Relaxed structures from a DFT study of these cases:
- a single Ir adatom on Si(111), with one H on each top Si atom
- a 2-atom Ir cluster on Si(111), with one H on each top Si atom
- a 3-atom Ir cluster on Si(111), with one H on each top Si atom

They can include metastable forms and reference structures, such as a clean host or a free molecule. Learned potentials proposed many of the starting structures, and made any amorphous part.

A slab (H18IrSi54, net moment 1 μB), relaxed in r2SCAN+rVV10 with the first 27 atoms held:
73
Lattice="11.531 0 0 -5.7655 9.9861 0 0 0 28.5" pbc="T T F"
H 1.922 1.11 2
H 5.766 1.11 2
H 9.609 1.11 2
H 0 4.438 2
H 3.844 4.438 2
H 7.687 4.438 2
H -1.922 7.767 2
H 1.922 7.767 2
H 5.766 7.767 2
Si 1.922 1.11 3.496
Si 5.766 1.11 3.496
Si 9.609 1.11 3.496
Si 0 4.438 3.496
Si 3.844 4.438 3.496
Si 7.687 4.438 3.496
Si -1.922 7.767 3.496
Si 1.922 7.767 3.496
Si 5.766 7.767 3.496
Si 0 0 4.28
Si 3.844 0 4.28
Si 7.687 0 4.28
Si -1.922 3.329 4.28
Si 1.922 3.329 4.28
Si 5.766 3.329 4.28
Si -3.844 6.657 4.28
Si 0 6.657 4.28
Si 3.844 6.657 4.28
Si 0.014 0.02 6.622
Si 3.835 0 6.645
Si 7.627 0.035 6.612
Si -1.922 3.333 6.642
Si 1.913 3.327 6.646
Si 5.771 3.337 6.648
Si 3.836 6.603 6.61
Si -3.846 6.664 6.643
Si -0.002 6.662 6.64
Si 3.8 8.864 7.163
Si 3.843 2.226 7.427
Si -1.925 5.555 7.438
Si -0.015 2.225 7.467
Si 7.695 2.233 7.468
Si 1.907 5.55 7.455
Si 5.769 5.559 7.464
Si -3.854 8.879 7.459
Si -0.013 8.874 7.457
Si 3.911 8.9 9.424
Si -0.001 2.217 9.841
Si 3.865 2.23 9.778
Si 7.726 2.208 9.843
Si -1.907 5.559 9.794
Si 1.952 5.605 9.825
Si 5.763 5.567 9.841
Si -3.823 8.903 9.833
Si 0.055 8.878 9.829
Si 5.694 7.853 10.442
Si 9.636 0.976 10.51
Si 1.946 1.142 10.576
Si 5.775 1.122 10.57
Si 3.842 4.44 10.573
Si 0.02 4.465 10.573
Si 7.706 4.452 10.582
Si -1.893 7.775 10.575
Si 2.048 7.849 10.56
Ir 3.661 9.053 11.881
H 5.291 8.156 11.992
H 1.966 1.147 12.07
H 5.733 1.137 12.064
H 3.835 4.417 12.068
H -0.012 4.489 12.068
H 7.718 4.469 12.077
H -1.903 7.757 12.07
H 2.354 9.758 12.399
H 4.021 9.488 13.375

A slab (H18IrSi54, net moment 1 μB), relaxed in r2SCAN+rVV10 with the first 27 atoms held:
73
Lattice="11.531 0 0 -5.7655 9.9861 0 0 0 28.5" pbc="T T F"
H 1.922 1.11 2
H 5.766 1.11 2
H 9.609 1.11 2
H 0 4.438 2
H 3.844 4.438 2
H 7.687 4.438 2
H -1.922 7.767 2
H 1.922 7.767 2
H 5.766 7.767 2
Si 1.922 1.11 3.496
Si 5.766 1.11 3.496
Si 9.609 1.11 3.496
Si 0 4.438 3.496
Si 3.844 4.438 3.496
Si 7.687 4.438 3.496
Si -1.922 7.767 3.496
Si 1.922 7.767 3.496
Si 5.766 7.767 3.496
Si 0 0 4.28
Si 3.844 0 4.28
Si 7.687 0 4.28
Si -1.922 3.329 4.28
Si 1.922 3.329 4.28
Si 5.766 3.329 4.28
Si -3.844 6.657 4.28
Si 0 6.657 4.28
Si 3.844 6.657 4.28
Si 0 0.005 6.623
Si 3.84 0.009 6.635
Si 1.899 3.323 6.649
Si 9.597 3.317 6.635
Si 3.846 6.644 6.629
Si 0.008 6.668 6.623
Si 7.675 6.672 6.625
Si 1.917 9.979 6.622
Si 5.772 3.322 6.653
Si -1.926 5.559 7.348
Si 3.831 2.228 7.435
Si 1.918 5.549 7.436
Si 5.77 5.547 7.446
Si -3.849 8.89 7.431
Si -0.009 8.885 7.43
Si 3.843 8.872 7.377
Si -0.031 2.207 7.457
Si 7.691 2.194 7.453
Si -1.893 5.638 9.664
Si 3.847 8.936 9.704
Si -0.038 2.238 9.825
Si 3.809 2.234 9.792
Si 7.652 2.193 9.822
Si 1.989 5.614 9.806
Si 5.747 5.606 9.82
Si -3.855 8.918 9.79
Si -0.013 8.895 9.786
Si 0.043 4.526 10.429
Si 7.678 4.457 10.372
Si 1.946 7.841 10.538
Si 5.739 7.836 10.549
Si 1.884 1.142 10.593
Si 5.714 1.117 10.579
Si 3.859 4.443 10.585
Si -1.941 7.794 10.551
Si 9.546 1.078 10.717
Ir -1.869 3.578 11.271
H -1.94 7.727 12.043
H 1.979 7.855 12.033
H 5.699 7.862 12.043
H 9.507 0.56 12.117
H 1.913 1.124 12.087
H 5.696 1.105 12.074
H 3.846 4.444 12.079
H -2.254 4.541 12.468
H -1.603 2.811 12.632

A slab (H18IrSi54, net moment 1 μB), relaxed in r2SCAN+rVV10 with the first 27 atoms held:
73
Lattice="11.531 0 0 -5.7655 9.9861 0 0 0 28.5" pbc="T T F"
H 1.922 1.11 2
H 5.766 1.11 2
H 9.609 1.11 2
H 0 4.438 2
H 3.844 4.438 2
H 7.687 4.438 2
H -1.922 7.767 2
H 1.922 7.767 2
H 5.766 7.767 2
Si 1.922 1.11 3.496
Si 5.766 1.11 3.496
Si 9.609 1.11 3.496
Si 0 4.438 3.496
Si 3.844 4.438 3.496
Si 7.687 4.438 3.496
Si -1.922 7.767 3.496
Si 1.922 7.767 3.496
Si 5.766 7.767 3.496
Si 0 0 4.28
Si 3.844 0 4.28
Si 7.687 0 4.28
Si -1.922 3.329 4.28
Si 1.922 3.329 4.28
Si 5.766 3.329 4.28
Si -3.844 6.657 4.28
Si 0 6.657 4.28
Si 3.844 6.657 4.28
Si 0.015 0.011 6.617
Si 3.837 -0.001 6.638
Si 7.631 0.031 6.605
Si -1.917 3.327 6.64
Si 1.914 3.321 6.642
Si 5.776 3.334 6.643
Si 3.839 6.596 6.603
Si -3.841 6.661 6.638
Si 0.004 6.659 6.636
Si 3.803 8.855 7.147
Si 3.848 2.223 7.416
Si -1.917 5.549 7.424
Si 1.915 5.543 7.444
Si 5.776 5.554 7.449
Si -3.848 8.876 7.444
Si -0.009 8.872 7.441
Si -0.008 2.214 7.461
Si 7.7 2.228 7.457
Si 3.91 8.917 9.401
Si 0.018 2.222 9.838
Si 3.877 2.229 9.764
Si 7.734 2.209 9.829
Si -1.902 5.559 9.776
Si 1.962 5.601 9.812
Si 5.769 5.57 9.82
Si -3.815 8.903 9.813
Si 0.061 8.877 9.806
Si 5.7 7.857 10.405
Si 9.648 0.984 10.487
Si 5.788 1.118 10.548
Si -1.884 7.774 10.55
Si 2.049 7.849 10.531
Si 1.963 1.137 10.56
Si 3.856 4.439 10.554
Si 0.027 4.471 10.557
Si 7.712 4.453 10.559
Ir 3.681 9.045 11.842
H 5.747 1.127 12.042
H 3.855 4.415 12.048
H -1.89 7.753 12.045
H 5.315 8.167 11.96
H 1.991 1.135 12.054
H 0.002 4.492 12.052
H 7.727 4.471 12.054
H 2.372 9.747 12.368
H 4.124 9.638 13.263

A slab (H18IrSi54, net moment 1 μB), relaxed in PBEsol with the first 27 atoms held:
73
Lattice="11.531 0 0 -5.7655 9.9861 0 0 0 28.5" pbc="T T F"
H 1.922 1.11 2
H 5.766 1.11 2
H 9.609 1.11 2
H 0 4.438 2
H 3.844 4.438 2
H 7.687 4.438 2
H -1.922 7.767 2
H 1.922 7.767 2
H 5.766 7.767 2
Si 1.922 1.11 3.496
Si 5.766 1.11 3.496
Si 9.609 1.11 3.496
Si 0 4.438 3.496
Si 3.844 4.438 3.496
Si 7.687 4.438 3.496
Si -1.922 7.767 3.496
Si 1.922 7.767 3.496
Si 5.766 7.767 3.496
Si 0 0 4.28
Si 3.844 0 4.28
Si 7.687 0 4.28
Si -1.922 3.329 4.28
Si 1.922 3.329 4.28
Si 5.766 3.329 4.28
Si -3.844 6.657 4.28
Si 0 6.657 4.28
Si 3.844 6.657 4.28
Si 0.017 0.012 6.613
Si 7.621 0.035 6.603
Si -1.917 3.327 6.637
Si 1.913 3.317 6.64
Si 5.777 3.333 6.642
Si 3.839 6.581 6.601
Si -3.842 6.662 6.636
Si 0.002 6.659 6.633
Si -1.932 9.985 6.636
Si 3.799 8.851 7.098
Si 3.849 2.223 7.411
Si -1.919 5.55 7.419
Si 1.909 5.54 7.441
Si -3.851 8.874 7.445
Si -0.014 8.87 7.438
Si -0.012 2.213 7.458
Si 7.702 2.229 7.457
Si 5.777 5.554 7.452
Si 3.906 8.932 9.352
Si 0.017 2.224 9.83
Si 3.88 2.228 9.757
Si 7.74 2.211 9.827
Si -1.904 5.561 9.769
Si 1.962 5.601 9.805
Si 5.765 5.58 9.821
Si -3.823 8.902 9.811
Si 0.065 8.876 9.8
Si 5.677 7.872 10.394
Si 9.651 0.982 10.483
Si 1.963 1.139 10.547
Si 5.793 1.117 10.538
Si 3.855 4.438 10.544
Si 0.025 4.473 10.546
Si -1.885 7.777 10.539
Si 2.063 7.854 10.503
Si 7.708 4.459 10.551
Ir 3.717 9.012 11.801
H 5.756 1.121 12.044
H 3.848 4.414 12.05
H -1.889 7.753 12.046
H 5.322 8.234 11.998
H 1.988 1.14 12.053
H 0 4.494 12.052
H 7.728 4.477 12.057
H 2.378 9.688 12.338
H 4.108 9.604 13.244

A slab (H18IrSi54, net moment 1 μB), relaxed in rev-vdW-DF2 with the first 27 atoms held:
73
Lattice="11.531 0 0 -5.7655 9.9861 0 0 0 28.5" pbc="T T F"
H 1.922 1.11 2
H 5.766 1.11 2
H 9.609 1.11 2
H 0 4.438 2
H 3.844 4.438 2
H 7.687 4.438 2
H -1.922 7.767 2
H 1.922 7.767 2
H 5.766 7.767 2
Si 1.922 1.11 3.496
Si 5.766 1.11 3.496
Si 9.609 1.11 3.496
Si 0 4.438 3.496
Si 3.844 4.438 3.496
Si 7.687 4.438 3.496
Si -1.922 7.767 3.496
Si 1.922 7.767 3.496
Si 5.766 7.767 3.496
Si 0 0 4.28
Si 3.844 0 4.28
Si 7.687 0 4.28
Si -1.922 3.329 4.28
Si 1.922 3.329 4.28
Si 5.766 3.329 4.28
Si -3.844 6.657 4.28
Si 0 6.657 4.28
Si 3.844 6.657 4.28
Si 0.016 0.012 6.625
Si 3.836 -0.001 6.646
Si 7.627 0.032 6.614
Si -1.917 3.327 6.648
Si 3.839 6.592 6.612
Si -3.841 6.661 6.647
Si 0.004 6.659 6.645
Si 1.914 3.32 6.65
Si 5.776 3.333 6.651
Si 3.802 8.856 7.158
Si 3.848 2.223 7.432
Si -1.918 5.549 7.441
Si -0.008 2.214 7.478
Si 7.7 2.228 7.474
Si 1.913 5.542 7.462
Si 5.776 5.553 7.467
Si -3.848 8.876 7.462
Si -0.011 8.872 7.459
Si 3.9 8.915 9.424
Si 3.878 2.228 9.787
Si -1.902 5.559 9.801
Si 1.962 5.599 9.838
Si 5.769 5.569 9.847
Si -3.815 8.903 9.838
Si 0.063 8.875 9.832
Si 0.019 2.222 9.862
Si 7.735 2.208 9.854
Si 5.696 7.859 10.433
Si 9.649 0.984 10.524
Si 1.964 1.137 10.592
Si 5.788 1.117 10.58
Si 3.855 4.437 10.587
Si 0.026 4.471 10.59
Si 7.712 4.453 10.592
Si -1.884 7.774 10.582
Si 2.048 7.846 10.575
Ir 3.684 9.046 11.897
H 5.323 8.165 12.003
H 1.991 1.137 12.097
H 5.745 1.128 12.085
H 3.853 4.411 12.092
H 0 4.491 12.095
H 7.728 4.471 12.098
H -1.891 7.753 12.088
H 2.367 9.756 12.437
H 4.128 9.627 13.336

A slab (H18Ir2Si54), relaxed in r2SCAN+rVV10 with the first 27 atoms held:
74
Lattice="11.531 0 0 -5.7655 9.9861 0 0 0 28.5" pbc="T T F"
H 1.922 1.11 2
H 5.766 1.11 2
H 9.609 1.11 2
H 0 4.438 2
H 3.844 4.438 2
H 7.687 4.438 2
H -1.922 7.767 2
H 1.922 7.767 2
H 5.766 7.767 2
Si 1.922 1.11 3.496
Si 5.766 1.11 3.496
Si 9.609 1.11 3.496
Si 0 4.438 3.496
Si 3.844 4.438 3.496
Si 7.687 4.438 3.496
Si -1.922 7.767 3.496
Si 1.922 7.767 3.496
Si 5.766 7.767 3.496
Si 0 0 4.28
Si 3.844 0 4.28
Si 7.687 0 4.28
Si -1.922 3.329 4.28
Si 1.922 3.329 4.28
Si 5.766 3.329 4.28
Si -3.844 6.657 4.28
Si 0 6.657 4.28
Si 3.844 6.657 4.28
Si 3.833 0.008 6.648
Si 11.512 0.007 6.63
Si 1.914 3.33 6.646
Si 5.761 3.299 6.621
Si 9.603 3.317 6.629
Si -3.806 6.689 6.591
Si 3.812 6.668 6.622
Si 7.692 0.003 6.673
Si -0.004 6.651 6.651
Si 5.787 5.566 7.189
Si -0.01 2.22 7.447
Si -1.94 5.528 7.409
Si -3.874 8.888 7.411
Si 3.83 2.231 7.464
Si 7.686 2.238 7.475
Si 1.914 5.541 7.471
Si -0.014 8.876 7.453
Si 3.857 8.865 7.481
Si 5.728 5.513 9.456
Si -1.996 5.49 9.746
Si -3.935 8.871 9.745
Si 0.001 2.225 9.812
Si 3.819 2.254 9.838
Si 0.049 8.921 9.838
Si 7.692 2.205 9.858
Si 1.894 5.533 9.852
Si 3.841 8.849 9.873
Si -1.932 7.788 10.129
Si 3.914 4.516 10.517
Si 1.912 1.085 10.571
Si 5.735 1.139 10.602
Si 9.63 1.104 10.617
Si -0.068 4.449 10.585
Si 1.908 7.749 10.616
Si 7.352 4.367 10.7
Si 5.551 7.527 10.803
Ir -3.842 6.654 10.96
H 1.884 1.064 12.066
H 5.74 1.117 12.096
H 9.636 1.121 12.111
H 6.367 3.973 12.148
H -0.102 4.443 12.08
Ir 5.358 5.383 12.09
H 1.883 7.776 12.109
H -3.203 6.692 12.417
H 4.237 6.399 12.612
H 4.486 4.531 13.099

A slab (H18Ir2Si54), relaxed in r2SCAN+rVV10 with the first 27 atoms held:
74
Lattice="11.531 0 0 -5.7655 9.9861 0 0 0 28.5" pbc="T T F"
H 1.922 1.11 2
H 5.766 1.11 2
H 9.609 1.11 2
H 0 4.438 2
H 3.844 4.438 2
H 7.687 4.438 2
H -1.922 7.767 2
H 1.922 7.767 2
H 5.766 7.767 2
Si 1.922 1.11 3.496
Si 5.766 1.11 3.496
Si 9.609 1.11 3.496
Si 0 4.438 3.496
Si 3.844 4.438 3.496
Si 7.687 4.438 3.496
Si -1.922 7.767 3.496
Si 1.922 7.767 3.496
Si 5.766 7.767 3.496
Si 0 0 4.28
Si 3.844 0 4.28
Si 7.687 0 4.28
Si -1.922 3.329 4.28
Si 1.922 3.329 4.28
Si 5.766 3.329 4.28
Si -3.844 6.657 4.28
Si 0 6.657 4.28
Si 3.844 6.657 4.28
Si 0.029 0.01 6.627
Si 7.668 0.002 6.634
Si 1.931 3.327 6.606
Si 5.785 3.32 6.642
Si 3.833 6.597 6.609
Si -3.847 6.684 6.648
Si -0.017 6.664 6.64
Si -1.922 9.973 6.646
Si -1.913 3.325 6.654
Si 3.85 8.832 7.245
Si 0.036 2.229 7.422
Si 3.84 2.218 7.388
Si 1.89 5.537 7.418
Si 5.769 5.55 7.425
Si -1.94 5.551 7.439
Si 7.698 2.216 7.486
Si -3.845 8.895 7.501
Si -0.001 8.87 7.482
Si 3.724 9.075 9.511
Si 3.761 2.237 9.719
Si -0.01 2.259 9.758
Si -1.953 5.559 9.796
Si 1.873 5.559 9.772
Si 5.689 5.579 9.781
Si 7.531 2.309 9.877
Si -3.876 8.897 9.886
Si -0.03 8.885 9.875
Si 9.518 1.24 10.326
Si 3.782 4.438 10.535
Si 1.945 7.76 10.546
Si 5.642 1.135 10.589
Si -0.036 4.445 10.565
Si 7.62 4.539 10.597
Si -1.97 7.754 10.63
Si 5.528 7.768 10.606
Si 2.087 1.084 10.858
Ir -0.059 0.115 10.977
Ir 3.723 8.34 11.897
H 3.79 4.396 12.028
H 5.591 1.18 12.082
H -0.028 4.452 12.06
H 7.612 4.567 12.091
H -1.949 7.704 12.124
H 2.672 1.207 12.23
H 0.128 0.508 12.5
H 3.017 7.088 12.587
H 4.244 8.27 13.406

A slab (H18Ir2Si54), relaxed in r2SCAN+rVV10 with the first 27 atoms held:
74
Lattice="11.531 0 0 -5.7655 9.9861 0 0 0 28.5" pbc="T T F"
H 1.922 1.11 2
H 5.766 1.11 2
H 9.609 1.11 2
H 0 4.438 2
H 3.844 4.438 2
H 7.687 4.438 2
H -1.922 7.767 2
H 1.922 7.767 2
H 5.766 7.767 2
Si 1.922 1.11 3.496
Si 5.766 1.11 3.496
Si 9.609 1.11 3.496
Si 0 4.438 3.496
Si 3.844 4.438 3.496
Si 7.687 4.438 3.496
Si -1.922 7.767 3.496
Si 1.922 7.767 3.496
Si 5.766 7.767 3.496
Si 0 0 4.28
Si 3.844 0 4.28
Si 7.687 0 4.28
Si -1.922 3.329 4.28
Si 1.922 3.329 4.28
Si 5.766 3.329 4.28
Si -3.844 6.657 4.28
Si 0 6.657 4.28
Si 3.844 6.657 4.28
Si 9.604 3.246 6.601
Si 1.922 3.334 6.639
Si 5.762 3.327 6.64
Si 0.013 6.665 6.596
Si 3.83 6.666 6.645
Si 7.615 6.694 6.602
Si -1.917 9.984 6.639
Si 1.922 9.97 6.645
Si 0.031 0.017 6.672
Si -1.964 5.522 7.052
Si 3.841 2.218 7.433
Si 7.67 2.202 7.447
Si 5.743 5.542 7.448
Si 1.899 5.551 7.427
Si -0.009 8.855 7.427
Si 3.869 8.891 7.444
Si 0.018 2.251 7.499
Si -3.807 8.875 7.499
Si -2.052 5.475 9.285
Si 3.862 2.23 9.79
Si 7.679 2.193 9.816
Si 1.927 5.647 9.769
Si 5.738 5.556 9.818
Si 0.088 8.834 9.769
Si 4.022 8.981 9.805
Si 0.038 2.352 9.899
Si -3.711 8.844 9.9
Si 7.701 4.448 10.443
Si -0.219 4.671 10.479
Si -1.831 7.463 10.479
Si 2.115 7.879 10.459
Si 1.96 1.133 10.603
Si 5.756 1.061 10.562
Si 9.656 1.196 10.596
Si 3.795 4.455 10.562
Si 5.862 7.766 10.597
Ir 0.325 6.846 11.466
Ir -2.144 5.42 11.765
H 5.747 1.059 12.056
H 9.615 1.147 12.089
H 2.006 1.16 12.096
H 3.789 4.447 12.056
H 5.798 7.755 12.089
H 8.059 4.648 12.38
H 0.942 6.064 12.704
H -0.043 7.771 12.705
H -1.904 5.561 13.34

A slab (H18Ir2Si54), relaxed in r2SCAN+rVV10 with the first 27 atoms held:
74
Lattice="11.531 0 0 -5.7655 9.9861 0 0 0 28.5" pbc="T T F"
H 1.922 1.11 2
H 5.766 1.11 2
H 9.609 1.11 2
H 0 4.438 2
H 3.844 4.438 2
H 7.687 4.438 2
H -1.922 7.767 2
H 1.922 7.767 2
H 5.766 7.767 2
Si 1.922 1.11 3.496
Si 5.766 1.11 3.496
Si 9.609 1.11 3.496
Si 0 4.438 3.496
Si 3.844 4.438 3.496
Si 7.687 4.438 3.496
Si -1.922 7.767 3.496
Si 1.922 7.767 3.496
Si 5.766 7.767 3.496
Si 0 0 4.28
Si 3.844 0 4.28
Si 7.687 0 4.28
Si -1.922 3.329 4.28
Si 1.922 3.329 4.28
Si 5.766 3.329 4.28
Si -3.844 6.657 4.28
Si 0 6.657 4.28
Si 3.844 6.657 4.28
Si 3.834 0.008 6.649
Si 11.512 0.005 6.621
Si 1.92 3.33 6.643
Si 5.766 3.299 6.617
Si 9.605 3.304 6.619
Si -3.808 6.685 6.585
Si -0.005 6.651 6.646
Si 3.818 6.668 6.619
Si 1.922 9.983 6.672
Si 5.79 5.559 7.193
Si -0.004 2.217 7.433
Si -1.94 5.516 7.373
Si -3.874 8.883 7.392
Si 3.838 2.23 7.457
Si 7.691 2.232 7.467
Si 1.918 5.543 7.453
Si -0.016 8.873 7.469
Si 3.861 8.865 7.466
Si 5.766 5.496 9.457
Si -1.941 5.571 9.688
Si -3.885 8.865 9.716
Si 0.005 2.227 9.794
Si 3.828 2.251 9.833
Si 1.903 5.54 9.826
Si 7.714 2.224 9.851
Si 3.879 8.846 9.852
Si 0.093 8.95 9.861
Si -1.883 7.819 10.091
Si 3.912 4.518 10.489
Si 1.911 1.076 10.555
Si 9.646 1.099 10.6
Si 5.761 1.17 10.605
Si -0.063 4.458 10.551
Si 1.949 7.75 10.604
Si 7.37 4.358 10.752
Si 5.581 7.53 10.8
Ir -3.817 6.645 10.928
H 1.886 1.043 12.049
H -0.109 4.465 12.045
H 9.661 1.114 12.094
H 5.775 1.155 12.098
H 6.32 3.954 12.139
Ir 5.355 5.396 12.06
H 1.941 7.763 12.097
H -3.145 6.784 12.364
H 4.266 6.454 12.569
H 4.418 4.568 13.035

A slab (H18Ir2Si54), relaxed in PBEsol with the first 27 atoms held:
74
Lattice="11.531 0 0 -5.7655 9.9861 0 0 0 28.5" pbc="T T F"
H 1.922 1.11 2
H 5.766 1.11 2
H 9.609 1.11 2
H 0 4.438 2
H 3.844 4.438 2
H 7.687 4.438 2
H -1.922 7.767 2
H 1.922 7.767 2
H 5.766 7.767 2
Si 1.922 1.11 3.496
Si 5.766 1.11 3.496
Si 9.609 1.11 3.496
Si 0 4.438 3.496
Si 3.844 4.438 3.496
Si 7.687 4.438 3.496
Si -1.922 7.767 3.496
Si 1.922 7.767 3.496
Si 5.766 7.767 3.496
Si 0 0 4.28
Si 3.844 0 4.28
Si 7.687 0 4.28
Si -1.922 3.329 4.28
Si 1.922 3.329 4.28
Si 5.766 3.329 4.28
Si -3.844 6.657 4.28
Si 0 6.657 4.28
Si 3.844 6.657 4.28
Si 3.833 0.008 6.647
Si 11.511 0.008 6.616
Si 1.919 3.329 6.639
Si 5.766 3.295 6.615
Si 9.605 3.299 6.613
Si -3.799 6.691 6.585
Si -0.005 6.651 6.644
Si 3.815 6.671 6.615
Si 1.918 9.982 6.668
Si 5.791 5.56 7.165
Si -0.003 2.217 7.428
Si 3.838 2.23 7.45
Si -1.937 5.511 7.366
Si 1.919 5.542 7.446
Si -3.875 8.889 7.391
Si 7.691 2.23 7.46
Si -0.021 8.869 7.471
Si 3.86 8.869 7.456
Si 5.777 5.499 9.432
Si -1.958 5.553 9.678
Si -3.911 8.864 9.714
Si 0.009 2.231 9.786
Si 7.721 2.228 9.839
Si 3.826 2.253 9.82
Si 1.899 5.541 9.815
Si 3.888 8.847 9.835
Si 0.103 8.957 9.857
Si -1.882 7.823 10.016
Si 1.912 1.076 10.545
Si -0.068 4.46 10.539
Si 3.912 4.522 10.471
Si 9.652 1.098 10.586
Si 5.763 1.183 10.591
Si 1.96 7.749 10.589
Si 7.367 4.351 10.755
Si 5.571 7.526 10.806
Ir -3.814 6.647 10.892
H -0.106 4.465 12.044
Ir 5.366 5.395 12.03
H 1.889 1.053 12.051
H 9.664 1.111 12.092
H 5.778 1.169 12.097
H 6.291 3.939 12.149
H 1.959 7.76 12.095
H -3.091 6.813 12.31
H 4.286 6.479 12.541
H 4.395 4.596 13.009

A slab (H18Ir2Si54), relaxed in rev-vdW-DF2 with the first 27 atoms held:
74
Lattice="11.531 0 0 -5.7655 9.9861 0 0 0 28.5" pbc="T T F"
H 1.922 1.11 2
H 5.766 1.11 2
H 9.609 1.11 2
H 0 4.438 2
H 3.844 4.438 2
H 7.687 4.438 2
H -1.922 7.767 2
H 1.922 7.767 2
H 5.766 7.767 2
Si 1.922 1.11 3.496
Si 5.766 1.11 3.496
Si 9.609 1.11 3.496
Si 0 4.438 3.496
Si 3.844 4.438 3.496
Si 7.687 4.438 3.496
Si -1.922 7.767 3.496
Si 1.922 7.767 3.496
Si 5.766 7.767 3.496
Si 0 0 4.28
Si 3.844 0 4.28
Si 7.687 0 4.28
Si -1.922 3.329 4.28
Si 1.922 3.329 4.28
Si 5.766 3.329 4.28
Si -3.844 6.657 4.28
Si 0 6.657 4.28
Si 3.844 6.657 4.28
Si 11.513 0.006 6.629
Si 5.766 3.296 6.626
Si 9.606 3.302 6.625
Si -3.806 6.687 6.592
Si 3.817 6.668 6.627
Si 3.833 0.008 6.659
Si 1.92 3.33 6.652
Si -0.005 6.652 6.655
Si 1.924 9.984 6.68
Si 5.791 5.558 7.202
Si -1.941 5.513 7.386
Si -3.876 8.884 7.414
Si -0.003 2.217 7.451
Si 3.838 2.23 7.475
Si 7.692 2.233 7.485
Si 1.918 5.544 7.469
Si -0.014 8.874 7.485
Si 3.863 8.865 7.481
Si 5.778 5.5 9.478
Si -1.95 5.567 9.705
Si -3.904 8.863 9.746
Si 0.008 2.231 9.821
Si 7.72 2.222 9.878
Si 3.831 2.258 9.858
Si 1.902 5.546 9.85
Si 3.889 8.84 9.875
Si 0.103 8.958 9.88
Si -1.881 7.828 10.079
Si 3.918 4.531 10.524
Si 1.915 1.079 10.589
Si 9.652 1.094 10.633
Si 5.762 1.174 10.636
Si -0.067 4.463 10.582
Si 1.952 7.755 10.635
Si 7.343 4.337 10.821
Si 5.561 7.519 10.889
Ir -3.821 6.633 10.965
H 1.891 1.05 12.093
H 9.665 1.109 12.138
H 5.776 1.151 12.14
H -0.113 4.473 12.086
H 1.938 7.77 12.138
H 6.293 3.925 12.211
Ir 5.324 5.383 12.158
H -3.071 6.78 12.382
H 4.215 6.434 12.676
H 4.366 4.532 13.114

A slab (H18Ir3Si54), relaxed in r2SCAN+rVV10 with the first 27 atoms held:
75
Lattice="11.531 0 0 -5.7655 9.9861 0 0 0 28.5" pbc="T T F"
H 1.922 1.11 2
H 5.766 1.11 2
H 9.609 1.11 2
H 0 4.438 2
H 3.844 4.438 2
H 7.687 4.438 2
H -1.922 7.767 2
H 1.922 7.767 2
H 5.766 7.767 2
Si 1.922 1.11 3.496
Si 5.766 1.11 3.496
Si 9.609 1.11 3.496
Si 0 4.438 3.496
Si 3.844 4.438 3.496
Si 7.687 4.438 3.496
Si -1.922 7.767 3.496
Si 1.922 7.767 3.496
Si 5.766 7.767 3.496
Si 0 0 4.28
Si 3.844 0 4.28
Si 7.687 0 4.28
Si -1.922 3.329 4.28
Si 1.922 3.329 4.28
Si 5.766 3.329 4.28
Si -3.844 6.657 4.28
Si 0 6.657 4.28
Si 3.844 6.657 4.28
Si 3.841 0.003 6.634
Si 7.697 0.001 6.634
Si 1.939 3.339 6.624
Si 5.757 3.318 6.648
Si -1.939 3.369 6.602
Si 0.041 6.68 6.608
Si 7.666 6.655 6.623
Si 5.753 9.952 6.635
Si 3.847 6.632 6.657
Si -0.021 2.225 7.282
Si -1.893 5.601 7.329
Si 7.713 2.23 7.412
Si -3.841 8.868 7.415
Si 0.004 8.889 7.416
Si 3.832 2.208 7.463
Si 1.913 5.537 7.465
Si 5.776 5.525 7.471
Si 3.83 8.859 7.455
Si 0.06 2.35 9.574
Si -1.843 5.607 9.642
Si 3.825 2.214 9.839
Si 7.71 2.155 9.757
Si 1.733 5.432 9.833
Si 3.807 8.763 9.821
Si -3.864 8.868 9.759
Si -0.004 8.884 9.765
Si 5.746 5.484 9.851
Si 7.807 4.457 10.409
Si 1.873 1.121 10.488
Si 5.774 1.107 10.54
Si -1.921 7.784 10.503
Si 9.652 0.997 10.582
Ir -0.161 4.356 10.65
Si 3.76 4.432 10.584
Si 1.85 7.683 10.551
Si 5.78 7.724 10.559
Ir 9.065 3.063 11.748
Ir 0.046 1.69 11.869
H 5.824 1.095 12.033
H -1.93 7.735 11.997
H 1.849 7.748 12.045
H 3.785 4.423 12.079
H 5.799 7.745 12.052
H 11.355 0.274 12.577
H 8.062 3.904 12.675
Si -0.577 3.623 12.907
H 1.213 1.595 12.963
H -0.137 4.434 14.076
